Relaxed structures from a DFT study of an adlayer of tmm on Ru/Si-terminated CsCl-type RuSi(110)

They can include metastable forms and reference structures, such as a clean host or a free molecule. Learned potentials proposed many of the starting structures, and made any amorphous part.

A slab (C4H6Ru32Si32), relaxed in rev-vdW-DF2 with the first 32 atoms held:
74
Lattice="10.1525 0 0 -3.3842 9.5719 0 0 0 25" pbc="T T F"
Ru 0.846 1.196 6
Si 3.384 1.196 6
Ru 5.922 1.196 6
Si 8.46 1.196 6
Si 0 3.59 6
Ru 2.538 3.59 6
Si 5.076 3.59 6
Ru 7.614 3.59 6
Ru -0.846 5.982 6
Si 1.692 5.982 6
Ru 4.23 5.982 6
Si 6.768 5.982 6
Si -1.692 8.375 6
Ru 0.846 8.375 6
Si 3.384 8.375 6
Ru 5.922 8.375 6
Si 0 0 8.072
Ru 2.538 0 8.072
Si 5.076 0 8.072
Ru 7.614 0 8.072
Ru -0.846 2.393 8.072
Si 1.692 2.393 8.072
Ru 4.23 2.393 8.072
Si 6.768 2.393 8.072
Si -1.692 4.786 8.072
Ru 0.846 4.786 8.072
Si 3.384 4.786 8.072
Ru 5.922 4.786 8.072
Ru -2.538 7.179 8.072
Si 0 7.179 8.072
Ru 2.538 7.179 8.072
Si 5.076 7.179 8.072
Ru 0.847 1.194 10.083
Ru 5.885 1.196 10.08
Ru 2.565 3.571 10.107
Ru 7.602 3.624 10.081
Ru -0.846 5.989 10.086
Ru 4.257 5.963 10.107
Ru 0.839 8.373 10.086
Ru 5.925 8.375 10.083
Si 3.375 1.18 10.192
Si 8.437 1.213 10.188
Si -0.007 3.592 10.169
Si 1.682 5.99 10.18
Si 6.78 5.996 10.192
Si -1.688 8.372 10.171
Si 3.379 8.38 10.169
Si 5.106 3.568 10.261
Ru -0.828 2.398 12.116
Ru 0.825 4.783 12.119
Ru -2.525 7.193 12.123
Ru 2.534 7.2 12.119
Ru -0.857 9.554 12.123
Ru 4.231 9.553 12.116
Si 5.099 0.043 12.241
Ru 4.226 2.39 12.229
Si 8.427 4.749 12.242
Si 3.327 4.825 12.17
Ru 5.92 4.79 12.23
Si -3.383 9.571 12.237
Si 1.698 2.398 12.26
Si 0.008 7.173 12.266
Si 5.074 7.171 12.26
Si 6.881 2.314 12.728
C 4.201 2.659 14.477
C 5.651 4.714 14.474
C 5.486 3.291 14.585
C 6.693 2.442 14.666
H 3.345 3.295 14.723
H 4.764 5.306 14.722
H 4.13 1.655 14.902
H 6.572 5.117 14.904
H 6.52 1.452 15.105
H 7.564 2.938 15.11

A slab (C4H6Ru32Si32), relaxed in rev-vdW-DF2 with the first 32 atoms held:
74
Lattice="10.1525 0 0 -3.3842 9.5719 0 0 0 25" pbc="T T F"
Ru 0.846 1.196 6
Si 3.384 1.196 6
Ru 5.922 1.196 6
Si 8.46 1.196 6
Si 0 3.59 6
Ru 2.538 3.59 6
Si 5.076 3.59 6
Ru 7.614 3.59 6
Ru -0.846 5.982 6
Si 1.692 5.982 6
Ru 4.23 5.982 6
Si 6.768 5.982 6
Si -1.692 8.375 6
Ru 0.846 8.375 6
Si 3.384 8.375 6
Ru 5.922 8.375 6
Si 0 0 8.072
Ru 2.538 0 8.072
Si 5.076 0 8.072
Ru 7.614 0 8.072
Ru -0.846 2.393 8.072
Si 1.692 2.393 8.072
Ru 4.23 2.393 8.072
Si 6.768 2.393 8.072
Si -1.692 4.786 8.072
Ru 0.846 4.786 8.072
Si 3.384 4.786 8.072
Ru 5.922 4.786 8.072
Ru -2.538 7.179 8.072
Si 0 7.179 8.072
Ru 2.538 7.179 8.072
Si 5.076 7.179 8.072
Ru 0.845 1.19 10.086
Ru 5.896 1.216 10.107
Ru 2.55 3.555 10.081
Ru 7.588 3.608 10.107
Ru -0.848 5.986 10.083
Ru 4.267 5.983 10.081
Ru 0.843 8.376 10.083
Ru 5.928 8.378 10.086
Si 3.372 1.183 10.192
Si 8.471 1.189 10.18
Si 0.006 3.587 10.169
Si 1.715 5.966 10.188
Si 6.777 5.999 10.192
Si -1.697 8.379 10.171
Si 3.389 8.371 10.169
Si 5.046 3.611 10.262
Ru -0.825 2.396 12.119
Ru 0.827 4.781 12.116
Ru -2.53 7.197 12.123
Ru 2.536 7.199 12.116
Ru -0.861 9.557 12.122
Ru 4.235 9.551 12.119
Si 1.725 2.43 12.242
Ru 4.231 2.388 12.23
Si 6.825 2.353 12.17
Ru 5.926 4.787 12.23
Si 5.052 7.135 12.242
Si -0.002 7.18 12.237
Si 5.078 0.007 12.26
Si 10.144 0.006 12.265
Si 8.454 4.781 12.26
Si 3.273 4.866 12.724
C 4.493 2.46 14.479
C 5.944 4.514 14.477
C 4.66 3.882 14.585
H 5.377 1.864 14.725
H 6.802 3.88 14.725
C 3.454 4.734 14.663
H 3.569 2.059 14.904
H 6.014 5.518 14.904
H 2.581 4.238 15.103
H 3.631 5.721 15.106

A slab (C4H6Ru32Si32), relaxed in rev-vdW-DF2 with the first 32 atoms held:
74
Lattice="10.1525 0 0 -3.3842 9.5719 0 0 0 25" pbc="T T F"
Ru 0.846 1.196 6
Si 3.384 1.196 6
Ru 5.922 1.196 6
Si 8.46 1.196 6
Si 0 3.59 6
Ru 2.538 3.59 6
Si 5.076 3.59 6
Ru 7.614 3.59 6
Ru -0.846 5.982 6
Si 1.692 5.982 6
Ru 4.23 5.982 6
Si 6.768 5.982 6
Si -1.692 8.375 6
Ru 0.846 8.375 6
Si 3.384 8.375 6
Ru 5.922 8.375 6
Si 0 0 8.072
Ru 2.538 0 8.072
Si 5.076 0 8.072
Ru 7.614 0 8.072
Ru -0.846 2.393 8.072
Si 1.692 2.393 8.072
Ru 4.23 2.393 8.072
Si 6.768 2.393 8.072
Si -1.692 4.786 8.072
Ru 0.846 4.786 8.072
Si 3.384 4.786 8.072
Ru 5.922 4.786 8.072
Ru -2.538 7.179 8.072
Si 0 7.179 8.072
Ru 2.538 7.179 8.072
Si 5.076 7.179 8.072
Ru 0.813 8.399 10.038
Ru 0.872 1.178 10.095
Ru 5.948 1.213 10.057
Ru 2.545 3.583 10.085
Ru 7.604 3.597 10.085
Ru -0.853 5.953 10.057
Ru 4.22 5.989 10.085
Ru 5.93 8.371 10.085
Si 3.419 1.183 10.216
Si 8.454 1.202 10.172
Si -0.007 3.593 10.172
Si 5.085 3.586 10.175
Si 1.662 6.006 10.19
Si 6.775 5.975 10.175
Si -1.668 8.347 10.216
Si 3.351 8.396 10.19
Ru 4.278 2.382 12.126
Ru 9.286 2.408 12.11
Ru 0.855 4.764 12.128
Ru 5.901 4.801 12.123
Ru -2.512 7.138 12.126
Ru 2.474 7.224 12.112
Ru 4.254 9.571 12.128
Si -0.008 0.022 12.211
Ru 2.502 0.025 12.219
Si 1.668 2.393 12.211
Si 3.389 4.8 12.236
Si 5.064 7.17 12.236
Si 6.756 2.37 12.277
Si -1.675 4.805 12.277
Si 5.129 0.011 12.757
Si 0.006 7.126 12.757
C 2.396 0.101 14.524
C 0.046 7.402 14.735
C 0.156 8.863 14.74
C 1.498 9.453 14.735
H 2.492 1.157 14.788
H -1.953 9.232 14.788
H 4.915 0.912 15.113
H -0.916 7.028 15.111
H 0.892 6.878 15.192
H 2.273 8.828 15.192

A slab (C8H12Ru32Si32), relaxed in rev-vdW-DF2 with the first 32 atoms held:
84
Lattice="10.1525 0 0 -3.3842 9.5719 0 0 0 25" pbc="T T F"
Ru 0.846 1.196 6
Si 3.384 1.196 6
Ru 5.922 1.196 6
Si 8.46 1.196 6
Si 0 3.59 6
Ru 2.538 3.59 6
Si 5.076 3.59 6
Ru 7.614 3.59 6
Ru -0.846 5.982 6
Si 1.692 5.982 6
Ru 4.23 5.982 6
Si 6.768 5.982 6
Si -1.692 8.375 6
Ru 0.846 8.375 6
Si 3.384 8.375 6
Ru 5.922 8.375 6
Si 0 0 8.072
Ru 2.538 0 8.072
Si 5.076 0 8.072
Ru 7.614 0 8.072
Ru -0.846 2.393 8.072
Si 1.692 2.393 8.072
Ru 4.23 2.393 8.072
Si 6.768 2.393 8.072
Si -1.692 4.786 8.072
Ru 0.846 4.786 8.072
Si 3.384 4.786 8.072
Ru 5.922 4.786 8.072
Ru -2.538 7.179 8.072
Si 0 7.179 8.072
Ru 2.538 7.179 8.072
Si 5.076 7.179 8.072
Ru 0.88 1.185 10.082
Ru 5.888 1.208 10.082
Ru 2.568 3.574 10.099
Ru 7.593 3.618 10.081
Ru -0.871 6.006 10.099
Ru 4.255 5.959 10.099
Ru 5.944 8.347 10.082
Ru 0.816 8.391 10.099
Si 3.384 1.196 10.213
Si 8.461 1.196 10.165
Si 0.002 3.593 10.161
Si 5.092 3.578 10.231
Si 1.692 5.982 10.174
Si 6.768 5.982 10.213
Si -1.708 8.387 10.231
Si 3.382 8.372 10.161
Ru -0.832 2.413 12.081
Ru 0.846 4.786 12.117
Ru 2.539 7.179 12.117
Ru 4.216 9.553 12.081
Si 5.075 0.004 12.232
Si 1.694 2.389 12.231
Ru 4.231 2.406 12.215
Si 3.343 4.815 12.198
Ru 5.911 4.781 12.215
Si 8.456 4.786 12.232
Si 0.041 7.15 12.198
Ru -2.527 7.184 12.215
Si 5.08 7.179 12.231
Ru -0.847 9.559 12.215
Si 10.069 0.059 12.545
Si 6.852 2.334 12.544
C 10.088 0.046 14.517
C 6.833 2.346 14.517
C 4.346 2.569 14.467
C 5.627 3.2 14.541
C 5.796 4.618 14.467
C -2.413 7.346 14.467
C -2.243 8.764 14.541
C -0.962 9.395 14.467
H 3.495 3.185 14.779
H 4.933 5.216 14.778
H -1.55 6.748 14.778
H -0.111 8.779 14.779
H 2.445 0.842 14.856
H 0.087 1.053 14.925
H 6.681 1.339 14.924
H 4.323 1.55 14.856
H 7.732 2.824 14.924
H 6.75 4.978 14.855
H 6.786 6.986 14.854
H 5.804 9.141 14.924

A slab (C8H12Ru32Si32), relaxed in rev-vdW-DF2 with the first 32 atoms held:
84
Lattice="10.1525 0 0 -3.3842 9.5719 0 0 0 25" pbc="T T F"
Ru 0.846 1.196 6
Si 3.384 1.196 6
Ru 5.922 1.196 6
Si 8.46 1.196 6
Si 0 3.59 6
Ru 2.538 3.59 6
Si 5.076 3.59 6
Ru 7.614 3.59 6
Ru -0.846 5.982 6
Si 1.692 5.982 6
Ru 4.23 5.982 6
Si 6.768 5.982 6
Si -1.692 8.375 6
Ru 0.846 8.375 6
Si 3.384 8.375 6
Ru 5.922 8.375 6
Si 0 0 8.072
Ru 2.538 0 8.072
Si 5.076 0 8.072
Ru 7.614 0 8.072
Ru -0.846 2.393 8.072
Si 1.692 2.393 8.072
Ru 4.23 2.393 8.072
Si 6.768 2.393 8.072
Si -1.692 4.786 8.072
Ru 0.846 4.786 8.072
Si 3.384 4.786 8.072
Ru 5.922 4.786 8.072
Ru -2.538 7.179 8.072
Si 0 7.179 8.072
Ru 2.538 7.179 8.072
Si 5.076 7.179 8.072
Ru 0.849 1.2 10.12
Ru 5.945 1.164 10.09
Ru 2.541 3.592 10.073
Ru 7.653 3.579 10.089
Ru -0.883 5.996 10.096
Ru 4.229 5.979 10.073
Ru 0.821 8.405 10.096
Ru 5.92 8.371 10.12
Si 3.402 1.21 10.172
Si 0.007 3.609 10.172
Si 5.099 3.573 10.164
Si 1.672 5.996 10.16
Si 6.762 5.961 10.172
Si 3.369 8.363 10.172
Si 8.435 1.214 10.254
Si -1.669 8.359 10.252
Ru 4.229 2.409 12.103
Ru 0.865 4.787 12.1
Ru 5.907 4.781 12.102
Ru 2.544 7.161 12.1
Si -3.383 9.571 12.109
Ru 2.54 0.016 12.229
Si 5.08 0.005 12.197
Ru -0.836 2.4 12.23
Si 1.696 2.398 12.241
Si 3.385 4.785 12.231
Si 8.457 4.781 12.198
Si 5.073 7.172 12.24
Ru 7.6 7.171 12.23
Ru 4.228 9.558 12.23
Si 6.673 2.46 12.647
Si 0.092 7.114 12.599
C 7.797 0.122 14.476
C 9.249 2.176 14.474
C -2.452 7.374 14.475
C -0.998 9.428 14.475
C 7.96 1.547 14.584
C 6.761 2.395 14.623
C 0.037 7.154 14.584
C -1.162 8.002 14.57
H 1.515 0.44 14.787
H -0.06 1.547 14.769
H 6.861 8.001 14.787
H 5.287 9.108 14.771
H 3.321 0.249 14.884
H -0.84 3.186 14.892
H 7.641 6.361 14.885
H 3.482 9.297 14.891
H 5.867 1.913 15.035
H 6.916 3.397 15.037
H -0.112 6.147 14.989
H 0.938 7.632 14.987

A slab (C8H12Ru32Si32), relaxed in rev-vdW-DF2 with the first 32 atoms held:
84
Lattice="10.1525 0 0 -3.3842 9.5719 0 0 0 25" pbc="T T F"
Ru 0.846 1.196 6
Si 3.384 1.196 6
Ru 5.922 1.196 6
Si 8.46 1.196 6
Si 0 3.59 6
Ru 2.538 3.59 6
Si 5.076 3.59 6
Ru 7.614 3.59 6
Ru -0.846 5.982 6
Si 1.692 5.982 6
Ru 4.23 5.982 6
Si 6.768 5.982 6
Si -1.692 8.375 6
Ru 0.846 8.375 6
Si 3.384 8.375 6
Ru 5.922 8.375 6
Si 0 0 8.072
Ru 2.538 0 8.072
Si 5.076 0 8.072
Ru 7.614 0 8.072
Ru -0.846 2.393 8.072
Si 1.692 2.393 8.072
Ru 4.23 2.393 8.072
Si 6.768 2.393 8.072
Si -1.692 4.786 8.072
Ru 0.846 4.786 8.072
Si 3.384 4.786 8.072
Ru 5.922 4.786 8.072
Ru -2.538 7.179 8.072
Si 0 7.179 8.072
Ru 2.538 7.179 8.072
Si 5.076 7.179 8.072
Ru 0.876 1.172 10.097
Ru 5.899 1.226 10.077
Ru 2.561 3.567 10.088
Ru 7.579 3.591 10.068
Ru -0.87 6.012 10.077
Ru 4.26 5.958 10.097
Ru 0.811 8.376 10.068
Ru 5.946 8.353 10.088
Si 3.417 1.176 10.242
Si 8.452 1.211 10.157
Si -0.035 3.621 10.188
Si 5.078 3.586 10.222
Si 1.684 5.997 10.157
Si 6.801 5.962 10.242
Si -1.69 8.371 10.222
Si 3.349 8.407 10.188
Ru 7.639 0.032 12.105
Si 1.646 2.426 12.137
Ru 9.296 2.39 12.111
Ru 0.871 4.818 12.105
Ru 2.528 7.176 12.111
Si 5.03 7.212 12.137
Ru 2.561 0.001 12.222
Ru 4.201 2.395 12.226
Si 6.759 2.401 12.237
Ru 5.945 4.787 12.222
Si -0.009 7.187 12.237
Ru 7.585 7.181 12.226
Si 0.011 0.016 12.265
Si 3.395 4.802 12.265
Si -1.558 4.739 12.739
Si 1.827 9.525 12.74
C 2.56 0.227 14.464
C 3.857 2.36 14.472
C 5.945 5.012 14.464
C 7.242 7.145 14.472
C 3.793 0.941 14.584
C 7.178 5.726 14.584
C 5.045 0.153 14.669
H 1.657 0.779 14.745
H 2.929 2.897 14.694
C -1.723 4.937 14.668
H 5.042 5.564 14.745
H 6.314 7.682 14.694
H 4.739 2.814 14.918
H 5.99 4.004 14.877
H -2.029 7.599 14.918
H -0.78 8.792 14.878
H 5.901 0.709 15.071
H -0.866 5.493 15.069
H 8.312 3.966 15.163
H 1.543 8.753 15.165

A slab (C12H18Ru32Si32), relaxed in rev-vdW-DF2 with the first 32 atoms held:
94
Lattice="10.1525 0 0 -3.3842 9.5719 0 0 0 25" pbc="T T F"
Ru 0.846 1.196 6
Si 3.384 1.196 6
Ru 5.922 1.196 6
Si 8.46 1.196 6
Si 0 3.59 6
Ru 2.538 3.59 6
Si 5.076 3.59 6
Ru 7.614 3.59 6
Ru -0.846 5.982 6
Si 1.692 5.982 6
Ru 4.23 5.982 6
Si 6.768 5.982 6
Si -1.692 8.375 6
Ru 0.846 8.375 6
Si 3.384 8.375 6
Ru 5.922 8.375 6
Si 0 0 8.072
Ru 2.538 0 8.072
Si 5.076 0 8.072
Ru 7.614 0 8.072
Ru -0.846 2.393 8.072
Si 1.692 2.393 8.072
Ru 4.23 2.393 8.072
Si 6.768 2.393 8.072
Si -1.692 4.786 8.072
Ru 0.846 4.786 8.072
Si 3.384 4.786 8.072
Ru 5.922 4.786 8.072
Ru -2.538 7.179 8.072
Si 0 7.179 8.072
Ru 2.538 7.179 8.072
Si 5.076 7.179 8.072
Ru 0.845 1.196 10.105
Ru 5.894 1.222 10.081
Ru 2.536 3.591 10.105
Ru 7.608 3.568 10.103
Ru -0.829 5.996 10.101
Ru 4.261 5.96 10.095
Ru 0.813 8.393 10.08
Si 3.358 8.393 10.13
Ru 5.954 8.353 10.095
Si 3.409 1.179 10.215
Si 8.445 1.2 10.168
Si 5.095 3.591 10.206
Si 1.683 5.996 10.168
Si 6.81 5.952 10.246
Si -1.687 8.355 10.206
Si -0.043 3.619 10.267
Ru 7.598 0.007 12.065
Si 1.724 2.369 12.089
Ru 2.525 7.192 12.065
Si 0.021 0.014 12.169
Ru 2.543 0.001 12.215
Ru -0.817 2.368 12.242
Ru 4.226 2.388 12.215
Si 6.8 2.442 12.211
Ru 0.871 4.767 12.241
Si 3.372 4.761 12.17
Ru 5.906 4.809 12.236
Si -0.037 7.13 12.211
Si 5.015 7.221 12.217
Ru 7.586 7.181 12.238
Si 1.767 9.52 12.511
Si 8.377 4.837 12.834
C 4.569 7.54 14.254
C 5.543 5.277 14.432
C 7.028 7.36 14.434
C 2.725 0.115 14.457
C 4.006 0.759 14.543
C 4.169 2.183 14.458
C -0.424 2.319 14.467
C 1.018 4.404 14.458
C 5.736 6.709 14.458
H 3.605 7.099 14.534
H 4.669 8.596 14.531
C 1.821 9.492 14.507
C -0.24 3.731 14.567
H 0.45 1.703 14.678
H 1.901 3.803 14.682
C -1.449 4.57 14.725
H 4.529 4.974 14.717
H 6.984 8.415 14.723
H 1.887 0.714 14.823
H 5.123 2.562 14.837
H 3.316 2.763 14.819
H -0.685 8.66 14.833
H 6.11 0.402 14.893
H 8.81 1.932 14.919
H 1.052 5.397 14.919
H 1.681 8.479 14.901
H 6.292 4.691 14.961
H -2.327 6.838 14.96
H 7.907 4.014 15.234
H -1.219 5.489 15.28

A slab (C12H18Ru32Si32), relaxed in rev-vdW-DF2 with the first 32 atoms held:
94
Lattice="10.1525 0 0 -3.3842 9.5719 0 0 0 25" pbc="T T F"
Ru 0.846 1.196 6
Si 3.384 1.196 6
Ru 5.922 1.196 6
Si 8.46 1.196 6
Si 0 3.59 6
Ru 2.538 3.59 6
Si 5.076 3.59 6
Ru 7.614 3.59 6
Ru -0.846 5.982 6
Si 1.692 5.982 6
Ru 4.23 5.982 6
Si 6.768 5.982 6
Si -1.692 8.375 6
Ru 0.846 8.375 6
Si 3.384 8.375 6
Ru 5.922 8.375 6
Si 0 0 8.072
Ru 2.538 0 8.072
Si 5.076 0 8.072
Ru 7.614 0 8.072
Ru -0.846 2.393 8.072
Si 1.692 2.393 8.072
Ru 4.23 2.393 8.072
Si 6.768 2.393 8.072
Si -1.692 4.786 8.072
Ru 0.846 4.786 8.072
Si 3.384 4.786 8.072
Ru 5.922 4.786 8.072
Ru -2.538 7.179 8.072
Si 0 7.179 8.072
Ru 2.538 7.179 8.072
Si 5.076 7.179 8.072
Ru 0.843 1.198 10.105
Ru 5.895 1.222 10.079
Ru 2.538 3.591 10.105
Ru 7.607 3.569 10.1
Ru -0.829 5.995 10.104
Ru 4.262 5.96 10.096
Ru 0.812 8.392 10.081
Si 3.359 8.394 10.13
Ru 5.953 8.355 10.094
Si 3.409 1.179 10.215
Si 8.444 1.201 10.167
Si 5.097 3.591 10.206
Si 1.683 5.996 10.169
Si 6.811 5.953 10.246
Si -1.688 8.357 10.207
Si -0.042 3.62 10.266
Ru 7.598 0.01 12.065
Si 1.724 2.371 12.089
Ru 2.527 7.194 12.066
Si 0.018 0.021 12.171
Ru 2.541 0.006 12.215
Ru -0.821 2.377 12.241
Ru 4.23 2.388 12.214
Si 6.802 2.443 12.211
Ru 0.879 4.767 12.242
Si 3.378 4.761 12.167
Ru 5.912 4.809 12.237
Si -0.036 7.133 12.211
Si 5.017 7.222 12.215
Ru 7.583 7.188 12.236
Si 1.766 9.519 12.515
Si 8.386 4.852 12.833
C 4.556 7.529 14.251
C 5.552 5.274 14.432
C 7.015 7.372 14.433
C 2.712 0.131 14.459
C 4.001 0.758 14.544
C 4.183 2.18 14.456
C -0.434 2.367 14.458
C 1.062 4.415 14.468
C 5.729 6.709 14.456
H 3.594 7.08 14.526
H 4.646 8.585 14.532
C 1.807 9.479 14.511
C -0.21 3.778 14.568
H 0.423 1.732 14.686
H 1.931 3.791 14.676
C -1.401 4.643 14.725
H 4.543 4.959 14.719
H 6.959 8.429 14.716
H 1.881 0.744 14.817
H 5.144 2.545 14.832
H 3.341 2.771 14.823
H -0.713 8.678 14.838
H 6.099 0.377 14.906
H 8.792 2.01 14.919
H 1.127 5.41 14.919
H 1.654 8.465 14.896
H 6.311 4.697 14.957
H -2.337 6.862 14.965
H -1.135 5.585 15.221
H 7.963 4.13 15.289

A slab (C12H18Ru32Si32), relaxed in rev-vdW-DF2 with the first 32 atoms held:
94
Lattice="10.1525 0 0 -3.3842 9.5719 0 0 0 25" pbc="T T F"
Ru 0.846 1.196 6
Si 3.384 1.196 6
Ru 5.922 1.196 6
Si 8.46 1.196 6
Si 0 3.59 6
Ru 2.538 3.59 6
Si 5.076 3.59 6
Ru 7.614 3.59 6
Ru -0.846 5.982 6
Si 1.692 5.982 6
Ru 4.23 5.982 6
Si 6.768 5.982 6
Si -1.692 8.375 6
Ru 0.846 8.375 6
Si 3.384 8.375 6
Ru 5.922 8.375 6
Si 0 0 8.072
Ru 2.538 0 8.072
Si 5.076 0 8.072
Ru 7.614 0 8.072
Ru -0.846 2.393 8.072
Si 1.692 2.393 8.072
Ru 4.23 2.393 8.072
Si 6.768 2.393 8.072
Si -1.692 4.786 8.072
Ru 0.846 4.786 8.072
Si 3.384 4.786 8.072
Ru 5.922 4.786 8.072
Ru -2.538 7.179 8.072
Si 0 7.179 8.072
Ru 2.538 7.179 8.072
Si 5.076 7.179 8.072
Ru 0.843 1.197 10.105
Ru 5.896 1.223 10.08
Ru 2.537 3.591 10.105
Ru 7.608 3.569 10.102
Ru -0.829 5.996 10.101
Ru 4.261 5.96 10.094
Ru 0.812 8.393 10.081
Si 3.357 8.393 10.13
Ru 5.954 8.353 10.096
Si 3.409 1.179 10.215
Si 8.444 1.2 10.169
Si 5.096 3.591 10.206
Si 1.682 5.995 10.168
Si 6.811 5.952 10.246
Si -1.687 8.356 10.206
Si -0.043 3.619 10.266
Ru 7.593 0.004 12.066
Si 1.723 2.37 12.089
Ru 2.524 7.189 12.065
Si 0.019 0.016 12.167
Ru 2.543 0.005 12.215
Ru -0.821 2.369 12.242
Ru 4.229 2.389 12.214
Si 6.799 2.442 12.209
Ru 0.871 4.764 12.242
Si 3.373 4.76 12.171
Ru 5.907 4.812 12.236
Si -0.036 7.131 12.214
Si 5.016 7.22 12.213
Ru 7.588 7.184 12.237
Si 1.763 9.514 12.518
Si 8.38 4.843 12.833
C 4.568 7.551 14.25
C 5.541 5.287 14.431
C 7.027 7.369 14.433
C 2.716 0.134 14.457
C 4.003 0.765 14.544
C 4.18 2.187 14.459
C -0.447 2.322 14.469
C 1.022 4.389 14.458
C 5.734 6.72 14.455
H 3.603 7.113 14.529
H 4.669 8.608 14.525
C 1.81 9.487 14.512
C -0.245 3.731 14.569
H 0.418 1.694 14.685
H 1.896 3.774 14.678
C -1.441 4.587 14.726
H 4.527 4.985 14.715
H 6.985 8.425 14.72
H 1.884 0.744 14.817
H 5.139 2.557 14.834
H 3.335 2.777 14.821
H -0.706 8.681 14.838
H 6.102 0.387 14.902
H 8.78 1.948 14.917
H 1.071 5.38 14.922
H 1.658 8.475 14.904
H 6.29 4.703 14.963
H -2.329 6.846 14.96
H 7.91 4.049 15.247
H -1.195 5.511 15.265

A slab (C12H18Ru32Si32), relaxed in rev-vdW-DF2 with the first 32 atoms held:
94
Lattice="10.1525 0 0 -3.3842 9.5719 0 0 0 25" pbc="T T F"
Ru 0.846 1.196 6
Si 3.384 1.196 6
Ru 5.922 1.196 6
Si 8.46 1.196 6
Si 0 3.59 6
Ru 2.538 3.59 6
Si 5.076 3.59 6
Ru 7.614 3.59 6
Ru -0.846 5.982 6
Si 1.692 5.982 6
Ru 4.23 5.982 6
Si 6.768 5.982 6
Si -1.692 8.375 6
Ru 0.846 8.375 6
Si 3.384 8.375 6
Ru 5.922 8.375 6
Si 0 0 8.072
Ru 2.538 0 8.072
Si 5.076 0 8.072
Ru 7.614 0 8.072
Ru -0.846 2.393 8.072
Si 1.692 2.393 8.072
Ru 4.23 2.393 8.072
Si 6.768 2.393 8.072
Si -1.692 4.786 8.072
Ru 0.846 4.786 8.072
Si 3.384 4.786 8.072
Ru 5.922 4.786 8.072
Ru -2.538 7.179 8.072
Si 0 7.179 8.072
Ru 2.538 7.179 8.072
Si 5.076 7.179 8.072
Ru 5.9 8.401 10.039
Ru 0.828 1.234 10.058
Si 3.372 1.219 10.143
Ru 5.959 1.167 10.086
Ru 2.493 3.604 10.072
Ru 7.616 3.584 10.095
Ru -0.832 5.969 10.09
Ru 4.238 5.972 10.075
Ru 0.887 8.347 10.092
Si -1.727 8.404 10.142
Si 8.492 1.164 10.224
Si 0.019 3.594 10.198
Si 5.047 3.625 10.207
Si 1.742 5.978 10.249
Si 6.722 6.003 10.202
Si 3.422 8.342 10.251
Ru 2.534 0.031 12.056
Ru 4.21 2.382 12.087
Si 6.742 2.375 12.112
Si -1.68 4.77 12.124
Ru 7.562 7.223 12.077
Si 5.088 0.025 12.21
Ru 7.63 0.031 12.241
Ru -0.828 2.396 12.193
Si 1.697 2.419 12.208
Ru 5.998 4.728 12.249
Ru 0.829 4.831 12.218
Si -0.071 7.239 12.248
Ru 2.562 7.173 12.243
Si -3.308 9.521 12.636
Si 3.36 4.764 12.727
Si 5.056 7.195 12.813
C -0.448 7.455 14.268
C 0.61 5.218 14.426
C 7.728 0.369 14.469
C 9.22 2.386 14.456
C 6.389 4.363 14.517
C 5.245 5.158 14.522
C 0.758 6.655 14.459
C 2.023 7.329 14.463
C 0.081 0.133 14.598
C 9.029 0.983 14.568
C 3.879 4.548 14.592
H -1.386 6.969 14.566
H -0.388 8.499 14.592
H 6.894 1.026 14.74
H 8.373 3.011 14.734
H 6.284 3.3 14.74
C 5.353 6.649 14.661
H 1.971 8.386 14.744
H 0.031 2.755 14.81
H 3.94 3.467 14.803
H 7.344 4.818 14.789
H -0.377 4.885 14.755
H 0.978 0.665 14.936
H 1.409 4.646 14.902
H 6.383 6.907 14.949
H 4.263 8.959 14.939
H 2.826 6.803 14.972
H 6.721 8.759 15.127
H 3.263 5.023 15.369
H 4.671 7.038 15.434
